Relaxed structures: Fm-3m BaF2(111) on Fd-3m Si(111)

7 cells of BaF2(111) on 9 of Si(111), with [12-3] along [10-1]; the film is strained by +0.1% and +0.1% in the plane and +0.1% along its normal. The learned potential PET-MAD placed the film on the substrate, for up to three pairs of terminations. DFT then relaxed up to 6 Å on each side of the interface, with the rest of the substrate held and the rest of the film rigid, and the same atoms of each slab alone.

The interface (42 Ba, 84 F, 9 H and 144 Si atoms), relaxed in r2SCAN+rVV10:
279
Lattice="11.5209 0 0 -5.7604 9.9774 0 0 0 60.48" pbc="T T F"
H 0.012 0.006 7.148
H 3.852 0.006 7.148
H 7.692 0.006 7.148
H -1.909 3.332 7.148
H 1.932 3.332 7.148
H 5.772 3.332 7.148
H -3.829 6.657 7.148
H 0.012 6.657 7.148
H 3.852 6.657 7.148
Si 0.009 0.004 8.641
Si 3.849 0.004 8.641
Si 7.689 0.004 8.641
Si -1.911 3.33 8.641
Si 1.929 3.33 8.641
Si 5.769 3.33 8.641
Si -3.832 6.656 8.641
Si 0.009 6.656 8.641
Si 3.849 6.656 8.641
Si 1.928 1.111 9.397
Si 5.768 1.111 9.397
Si 9.608 1.111 9.397
Si 0.008 4.437 9.397
Si 3.848 4.437 9.397
Si 7.688 4.437 9.397
Si -1.912 7.763 9.397
Si 1.928 7.763 9.397
Si 5.768 7.763 9.397
Si 1.929 1.112 11.747
Si 5.77 1.112 11.747
Si 9.61 1.112 11.747
Si 0.009 4.438 11.747
Si 3.85 4.438 11.747
Si 7.69 4.438 11.747
Si -1.911 7.764 11.747
Si 1.929 7.764 11.747
Si 5.77 7.764 11.747
Si 0.01 2.22 12.526
Si 3.85 2.22 12.526
Si 7.69 2.22 12.526
Si -1.91 5.546 12.526
Si 1.93 5.546 12.526
Si 5.77 5.546 12.526
Si -3.831 8.872 12.526
Si 0.01 8.872 12.526
Si 3.85 8.872 12.526
Si 0 2.217 14.873
Si 3.84 2.217 14.873
Si 7.681 2.217 14.873
Si -1.92 5.543 14.873
Si 1.92 5.543 14.873
Si 5.76 5.543 14.873
Si -3.84 8.869 14.873
Si 0 8.869 14.873
Si 3.84 8.869 14.873
Si 0 0 15.657
Si 3.84 0 15.657
Si 7.681 0 15.657
Si -1.92 3.326 15.657
Si 1.92 3.326 15.657
Si 5.76 3.326 15.657
Si -3.84 6.652 15.657
Si 0 6.652 15.657
Si 3.84 6.652 15.657
Si 0 0 18.008
Si 3.84 0 18.008
Si 7.681 0 18.008
Si -1.92 3.326 18.008
Si 1.92 3.326 18.008
Si 5.76 3.326 18.008
Si -3.84 6.652 18.008
Si 0 6.652 18.008
Si 3.84 6.652 18.008
Si 1.92 1.109 18.792
Si 5.76 1.109 18.792
Si 9.601 1.109 18.792
Si 0 4.434 18.792
Si 3.84 4.434 18.792
Si 7.681 4.434 18.792
Si -1.92 7.76 18.792
Si 1.92 7.76 18.792
Si 5.76 7.76 18.792
Si 1.92 1.109 21.144
Si 5.76 1.109 21.144
Si 9.601 1.109 21.144
Si 0 4.434 21.144
Si 3.84 4.434 21.144
Si 7.681 4.434 21.144
Si -1.92 7.76 21.144
Si 1.92 7.76 21.144
Si 5.76 7.76 21.144
Si 0 2.217 21.928
Si 3.84 2.217 21.928
Si 7.681 2.217 21.928
Si -1.92 5.543 21.928
Si 1.92 5.543 21.928
Si 5.76 5.543 21.928
Si -3.84 8.869 21.928
Si 0 8.869 21.928
Si 3.84 8.869 21.928
Si 0 2.217 24.28
Si 3.84 2.217 24.28
Si 7.681 2.217 24.28
Si -1.92 5.543 24.28
Si 1.92 5.543 24.28
Si 5.76 5.543 24.28
Si -3.84 8.869 24.28
Si 0 8.869 24.28
Si 3.84 8.869 24.28
Si 0 0 25.063
Si 3.84 0 25.063
Si 7.681 0 25.063
Si -1.92 3.326 25.063
Si 1.92 3.326 25.063
Si 5.76 3.326 25.063
Si -3.84 6.652 25.063
Si 0 6.652 25.063
Si 3.84 6.652 25.063
Si 0.007 0.014 27.433
Si 1.911 3.306 27.426
Si 5.78 3.325 27.425
Si 9.591 3.323 27.441
Si -3.823 6.653 27.4
Si -0.026 6.652 27.401
Si 3.823 6.665 27.428
Si -1.924 9.961 27.392
Si 1.916 9.972 27.433
Si 1.946 1.092 28.227
Si 5.741 1.101 28.171
Si 9.596 1.096 28.237
Si -0.002 4.441 28.175
Si 3.84 4.432 28.171
Si 7.681 4.458 28.229
Si -1.926 7.765 28.198
Si 1.886 7.752 28.218
Si 5.767 7.761 28.156
Si 5.798 1.036 30.514
Si -0.091 4.436 30.526
Si 3.839 4.434 30.548
Si -1.93 7.762 30.521
Si 5.844 7.831 30.523
Si 1.911 0.978 30.596
Si 7.8 4.499 30.604
Si 1.747 7.83 30.612
Si 9.593 1.177 30.678
Si 3.801 8.861 30.931
Si 3.861 2.16 31.192
Si 1.86 5.542 31.197
Si 5.792 5.589 31.196
Si 0.061 2.228 31.253
Si 7.626 2.27 31.251
Si -1.851 5.636 31.526
Si -3.788 8.78 31.556
Si -0.149 8.906 31.553
F 3.962 2.184 32.91
F 1.85 5.443 32.915
F 5.725 5.686 32.915
F 2.268 9.195 34.032
F 0.597 0.586 34.3
F 8.866 3.469 34.33
Ba 4.681 8.744 34.538
Ba 7.268 1.567 34.587
Ba -0.243 2.922 34.607
Ba 3.877 4.423 34.62
Ba -3.353 5.835 34.621
Ba 0.531 7.445 34.623
Ba -2.769 9.976 34.629
F 2.354 2.605 35.405
F 6.214 3.975 35.38
F 3.099 6.689 35.374
F 9.643 1.05 35.509
F -0.663 5.283 35.459
F -1.872 7.738 35.454
F 6.914 7.959 35.46
F -0.272 9.953 35.468
F 2.997 0.172 37.245
F 7.187 1.594 37.244
F 3.886 4.427 37.189
F 8.016 5.763 37.243
F 0.671 7.331 37.243
F 4.679 8.681 37.198
F -0.205 2.972 37.251
Ba 9.651 1.089 38.136
Ba 2.231 2.518 38.136
Ba 6.368 3.932 38.128
Ba -1.025 5.398 38.084
Ba 3.076 6.81 38.13
Ba -4.332 8.19 38.083
Ba -0.257 9.651 38.101
F 0.598 0.619 39.007
F 4.713 2.044 39.007
F 8.827 3.47 39.007
F 1.421 4.895 39.007
F 5.536 6.32 39.007
F -1.871 7.745 39.007
F 2.244 9.171 39.007
F 9.65 1.094 40.785
F 2.244 2.519 40.785
F 6.358 3.945 40.785
F -1.048 5.37 40.785
F 3.067 6.795 40.785
F -4.34 8.221 40.785
F -0.225 9.646 40.785
Ba 0.598 0.619 41.674
Ba 4.713 2.044 41.674
Ba 8.827 3.47 41.674
Ba 1.421 4.895 41.674
Ba 5.536 6.32 41.674
Ba -1.871 7.745 41.674
Ba 2.244 9.171 41.674
F 3.067 0.144 42.563
F 7.181 1.569 42.563
F -0.225 2.994 42.563
F 3.89 4.42 42.563
F 8.004 5.845 42.563
F 0.598 7.27 42.563
F 4.713 8.696 42.563
F 0.598 0.619 44.342
F 4.713 2.044 44.342
F 8.827 3.47 44.342
F 1.421 4.895 44.342
F 5.536 6.32 44.342
F -1.871 7.745 44.342
F 2.244 9.171 44.342
Ba 3.067 0.144 45.231
Ba 7.181 1.569 45.231
Ba -0.225 2.994 45.231
Ba 3.89 4.42 45.231
Ba 8.004 5.845 45.231
Ba 0.598 7.27 45.231
Ba 4.713 8.696 45.231
F 9.65 1.094 46.12
F 2.244 2.519 46.12
F 6.358 3.945 46.12
F -1.048 5.37 46.12
F 3.067 6.795 46.12
F -4.34 8.221 46.12
F -0.225 9.646 46.12
F 3.067 0.144 47.898
F 7.181 1.569 47.898
F -0.225 2.994 47.898
F 3.89 4.42 47.898
F 8.004 5.845 47.898
F 0.598 7.27 47.898
F 4.713 8.696 47.898
Ba 9.646 1.093 48.798
Ba 2.239 2.518 48.798
Ba 6.354 3.944 48.798
Ba -1.052 5.369 48.798
Ba 3.062 6.795 48.798
Ba -4.344 8.22 48.798
Ba -0.229 9.645 48.798
F 0.598 0.619 49.708
F 4.713 2.044 49.708
F 8.827 3.47 49.708
F 1.421 4.895 49.708
F 5.535 6.32 49.708
F -1.871 7.746 49.708
F 2.244 9.171 49.708
F 9.649 1.089 51.445
F 2.243 2.514 51.445
F 6.358 3.939 51.445
F -1.049 5.365 51.445
F 3.066 6.79 51.445
F -4.34 8.216 51.445
F -0.226 9.641 51.445
Ba 0.594 0.612 52.351
Ba 4.709 2.037 52.351
Ba 8.824 3.463 52.351
Ba 1.417 4.888 52.351
Ba 5.532 6.313 52.351
Ba -1.874 7.739 52.351
Ba 2.24 9.164 52.351
F 3.067 0.139 53.177
F 7.181 1.564 53.177
F -0.225 2.99 53.177
F 3.89 4.415 53.177
F 8.004 5.84 53.177
F 0.598 7.266 53.177
F 4.713 8.691 53.177

The strained slab of Fm-3m BaF2(111) alone (42 Ba and 84 F atoms), relaxed in r2SCAN+rVV10:
126
Lattice="11.5209 0 0 -5.7604 9.9774 0 0 0 33.6" pbc="T T F"
F 0.586 0.621 7.079
F 4.703 2.046 7.078
F 8.818 3.471 7.077
F 1.41 4.897 7.079
F 5.526 6.321 7.077
F -1.879 7.749 7.078
F 2.234 9.173 7.079
Ba 3.055 0.145 7.903
Ba 7.172 1.569 7.9
Ba -0.236 2.994 7.901
Ba 3.877 4.42 7.903
Ba 7.993 5.845 7.901
Ba 0.585 7.272 7.902
Ba 4.7 8.694 7.903
F 9.639 1.095 8.809
F 2.232 2.52 8.809
F 6.348 3.947 8.81
F -1.058 5.371 8.808
F 3.057 6.797 8.809
F -4.351 8.222 8.809
F -0.235 9.648 8.809
F 3.055 0.148 10.544
F 7.172 1.573 10.544
F -0.234 2.998 10.543
F 3.879 4.424 10.544
F 7.995 5.849 10.544
F 0.588 7.274 10.542
F 4.704 8.699 10.544
Ba 9.638 1.097 11.453
Ba 2.231 2.521 11.454
Ba 6.346 3.948 11.453
Ba -1.058 5.372 11.452
Ba 3.055 6.798 11.452
Ba -4.352 8.223 11.453
Ba -0.237 9.649 11.453
F 0.589 0.623 12.352
F 4.703 2.048 12.352
F 8.818 3.473 12.352
F 1.412 4.899 12.352
F 5.526 6.324 12.352
F -1.88 7.749 12.352
F 2.235 9.175 12.352
F 9.641 1.098 14.131
F 2.235 2.523 14.131
F 6.349 3.948 14.131
F -1.057 5.374 14.131
F 3.057 6.799 14.131
F -4.349 8.224 14.131
F -0.234 9.65 14.131
Ba 0.589 0.623 15.02
Ba 4.703 2.048 15.02
Ba 8.818 3.473 15.02
Ba 1.412 4.899 15.02
Ba 5.526 6.324 15.02
Ba -1.88 7.749 15.02
Ba 2.235 9.175 15.02
F 3.057 0.147 15.909
F 7.172 1.573 15.909
F -0.234 2.998 15.909
F 3.88 4.423 15.909
F 7.995 5.849 15.909
F 0.589 7.274 15.909
F 4.703 8.699 15.909
F 0.589 0.623 17.687
F 4.703 2.048 17.687
F 8.818 3.473 17.687
F 1.412 4.899 17.687
F 5.526 6.324 17.687
F -1.88 7.749 17.687
F 2.235 9.175 17.687
Ba 3.057 0.147 18.576
Ba 7.172 1.573 18.576
Ba -0.234 2.998 18.576
Ba 3.88 4.423 18.576
Ba 7.995 5.849 18.576
Ba 0.589 7.274 18.576
Ba 4.703 8.699 18.576
F 9.641 1.098 19.465
F 2.235 2.523 19.465
F 6.349 3.948 19.465
F -1.057 5.374 19.465
F 3.057 6.799 19.465
F -4.349 8.224 19.465
F -0.234 9.65 19.465
F 3.057 0.147 21.244
F 7.172 1.573 21.244
F -0.234 2.998 21.244
F 3.88 4.423 21.244
F 7.995 5.849 21.244
F 0.589 7.274 21.244
F 4.703 8.699 21.244
Ba 9.636 1.097 22.144
Ba 2.23 2.522 22.144
Ba 6.345 3.947 22.144
Ba -1.062 5.373 22.144
Ba 3.053 6.798 22.144
Ba -4.353 8.224 22.144
Ba -0.239 9.649 22.144
F 0.589 0.623 23.053
F 4.703 2.048 23.053
F 8.818 3.473 23.053
F 1.412 4.899 23.053
F 5.526 6.324 23.053
F -1.88 7.749 23.053
F 2.235 9.175 23.053
F 9.64 1.093 24.79
F 2.234 2.518 24.79
F 6.348 3.943 24.79
F -1.058 5.369 24.79
F 3.057 6.794 24.79
F -4.35 8.219 24.79
F -0.235 9.645 24.79
Ba 0.585 0.616 25.697
Ba 4.7 2.041 25.697
Ba 8.814 3.466 25.697
Ba 1.408 4.892 25.697
Ba 5.523 6.317 25.697
Ba -1.884 7.742 25.697
Ba 2.231 9.168 25.697
F 3.058 0.142 26.523
F 7.172 1.568 26.523
F -0.234 2.993 26.523
F 3.88 4.418 26.523
F 7.995 5.844 26.523
F 0.589 7.269 26.523
F 4.703 8.695 26.523
